Relaxed structures: Ta3MoS7Se

One point defect at a time was put into Ta3MoS7Se: S vacancy (site 4 of 7); Ta vacancy (site 3 of 3); Mo interstitial. The perfect cell has 36 atoms. Its lattice was held, and the atoms relaxed.

Ta3MoS7Se (R3m), relaxed in rVV10:
{"group": "R3m", "cell": {"a": 3.347, "c": 73.876}, "sites": [["Mo", "3a", 0, 0, 0.7498], ["S", "3a", 0, 0, 0.1475], ["S", "3a", 0, 0, 0.1903], ["S", "3a", 0, 0, 0.396], ["S", "3a", 0, 0, 0.6469], ["S", "3a", 0, 0, 0.6897], ["S", "3a", 0, 0, 0.8973], ["S", "3a", 0, 0, 0.94], ["Se", "3a", 0, 0, 0.4395], ["Ta", "3a", 0, 0, 0.0016], ["Ta", "3a", 0, 0, 0.252], ["Ta", "3a", 0, 0, 0.5023]]}

A neutral S vacancy (site 4 of 7) in Ta3MoS7Se (R3m), 36-atom cell, relaxed in rVV10:
35
Lattice="5.0199 -2.8982 0 5.0199 2.8982 0 -1.6733 0.9661 24.6253" pbc="T T T"
S 1.676 -0.968 1.501
S 5.023 -0.968 1.501
S 3.346 0.005 4.418
S 6.697 -0.002 4.418
S 5.015 2.896 4.418
Ta 3.346 -1.93 5.998
Ta 1.671 0.965 5.998
Ta 5.021 0.965 5.998
S 0 0 7.576
S 3.346 0 7.576
S 6.692 0 7.576
S 3.345 -1.932 10.554
S 1.672 0.967 10.554
S 5.019 0.967 10.554
Ta 1.672 -0.965 12.128
Ta 5.019 -0.965 12.128
Ta 3.345 1.933 12.129
S 3.345 -1.931 13.712
S 1.672 0.967 13.712
S 5.019 0.967 13.712
Se 1.673 -0.964 16.761
Se 5.018 -0.967 16.761
Se 3.348 1.932 16.761
Mo 0 0 18.466
Mo 3.346 0 18.466
Mo 6.693 0 18.46
S 5.024 -0.964 19.98
S 3.342 1.935 19.98
S 6.693 1.927 19.98
S 0.003 -0.001 22.812
S 3.349 -0.002 22.812
S 6.696 -0.001 23.542
Ta 3.572 -1.805 24.465
Ta 1.676 0.708 24.465
Ta 4.8 1.093 24.465

A neutral S vacancy (site 4 of 7) in Ta3MoS7Se (R3m), 36-atom cell, relaxed in r2SCAN+D3(BJ):
35
Lattice="4.9535 -2.8599 0 4.9535 2.8599 0 -1.6512 0.9533 24.5056" pbc="T T T"
S 1.653 -0.954 1.463
S 4.955 -0.954 1.463
S 3.302 0.006 4.416
S 6.61 -0.003 4.416
S 4.948 2.857 4.416
Ta 3.302 -1.901 5.974
Ta 1.646 0.951 5.974
Ta 4.958 0.951 5.974
S 3.302 0.002 7.528
S 6.607 -0.001 7.528
S 4.951 2.859 7.528
S 3.301 -1.906 10.524
S 1.65 0.954 10.524
S 4.952 0.954 10.524
Ta 1.65 -0.953 12.077
Ta 4.952 -0.953 12.077
Ta 3.301 1.907 12.077
S 3.301 -1.906 13.637
S 1.65 0.954 13.637
S 4.953 0.954 13.637
Se 1.651 -0.951 16.704
Se 4.952 -0.954 16.704
Se 3.304 1.906 16.704
Mo 0 0 18.373
Mo 3.302 0 18.373
Mo 6.605 0 18.367
S 4.958 -0.951 19.867
S 3.298 1.909 19.867
S 6.605 1.902 19.867
S 0.002 -0.001 22.71
S 3.304 -0.001 22.71
S 6.606 -0.001 23.39
Ta 3.514 -1.786 24.333
Ta 1.653 0.71 24.333
Ta 4.745 1.074 24.333

A neutral Ta vacancy (site 3 of 3) in Ta3MoS7Se (R3m), 36-atom cell, relaxed in rVV10:
35
Lattice="5.0199 -2.8982 0 5.0199 2.8982 0 -1.6733 0.9661 24.6253" pbc="T T T"
S 1.675 -0.967 1.457
S 5.022 -0.967 1.457
S 3.348 1.931 1.457
S 0.002 0 4.467
S 3.348 -0.002 4.467
S 6.693 0 4.467
Ta 1.677 0.967 6.05
Ta 5.018 0.967 6.05
Ta 8.367 0.963 6.05
S 0.001 0 7.63
S 3.347 -0.001 7.63
S 6.693 0 7.63
S 3.342 -1.894 10.601
S 1.639 0.951 10.601
S 5.044 0.952 10.604
Ta 1.67 -0.964 12.121
Ta 5.016 -0.964 12.121
S 3.344 -1.881 13.684
S 1.628 0.943 13.684
S 5.062 0.942 13.686
Se 1.674 -0.966 16.745
Se 5.02 -0.967 16.745
Se 3.347 1.932 16.743
Mo 3.347 0.001 18.452
Mo 6.695 -0.001 18.452
Mo 5.02 2.898 18.452
S 1.674 -0.966 19.961
S 5.021 -0.966 19.961
S 3.347 1.932 19.961
S 0.002 -0.001 22.921
S 3.348 -0.001 22.921
S 6.695 -0.001 22.922
Ta 3.348 -1.933 24.502
Ta 1.675 0.965 24.502
Ta 5.022 0.965 24.501

A neutral Ta vacancy (site 3 of 3) in Ta3MoS7Se (R3m), 36-atom cell, relaxed in r2SCAN+D3(BJ):
35
Lattice="4.9535 -2.8599 0 4.9535 2.8599 0 -1.6512 0.9533 24.5056" pbc="T T T"
S 1.653 -0.954 1.43
S 4.955 -0.954 1.43
S 3.304 1.906 1.43
S 0.003 0 4.459
S 3.303 -0.003 4.459
S 6.604 0 4.459
Ta 8.257 0.948 6.019
Ta 1.656 0.955 6.019
Ta 4.951 0.955 6.019
S 0.002 0 7.576
S 3.303 -0.002 7.576
S 6.604 0 7.576
S 3.299 -1.866 10.564
S 1.614 0.936 10.564
S 4.982 0.937 10.565
Ta 1.648 -0.951 12.068
Ta 4.95 -0.951 12.068
S 3.299 -1.855 13.605
S 1.605 0.93 13.605
S 4.995 0.929 13.607
Se 1.651 -0.953 16.69
Se 4.954 -0.953 16.69
Se 3.302 1.907 16.689
Mo 3.302 0.001 18.36
Mo 6.605 0 18.36
Mo 4.953 2.86 18.36
S 1.651 -0.953 19.85
S 4.954 -0.953 19.85
S 3.302 1.907 19.85
S 0.002 -0.001 22.821
S 3.304 -0.001 22.821
S 6.607 -0.001 22.821
Ta 3.304 -1.908 24.378
Ta 1.653 0.952 24.378
Ta 4.955 0.952 24.378

A neutral Mo interstitial in Ta3MoS7Se (R3m), 36-atom cell, relaxed in rVV10 (doubtful: the cells may differ in a second way, such as a distortion that only some of them made, so their differences needn't come from the stated change):
37
Lattice="5.0199 -2.8982 0 5.0199 2.8982 0 -1.6733 0.9661 24.6253" pbc="T T T"
S 5.029 -1.534 1.443
S 3.346 1.375 1.442
S 6.707 1.372 1.443
S 3.316 -0.54 4.282
S 6.664 -0.54 4.282
S 4.99 2.359 4.282
Ta 1.642 0.427 5.856
Ta 4.989 0.427 5.855
Ta 8.335 0.427 5.856
S 3.314 -0.538 7.432
S 6.661 -0.539 7.432
S 4.988 2.359 7.432
S 1.592 0.457 10.293
S 4.937 0.457 10.292
S 8.284 0.455 10.293
Ta 4.936 -1.475 11.859
Ta 3.262 1.423 11.863
Ta 6.609 1.423 11.859
S 1.586 0.457 13.441
S 4.935 0.458 13.441
S 8.28 0.46 13.441
Se 1.726 0.4 16.797
Se 5.036 0.399 16.797
Se 3.38 3.266 16.797
Mo 0.032 1.356 18.504
Mo 3.38 1.355 18.528
Mo 6.725 1.357 18.504
S 1.684 0.38 20.028
S 5.07 0.38 20.031
S 3.377 3.312 20.028
Mo 3.377 1.357 21.459
S 3.354 -0.622 22.905
S 1.643 2.358 22.901
S 5.079 2.367 22.905
Ta 1.7 0.414 24.495
Ta 5.01 0.415 24.487
Ta 3.355 3.281 24.495
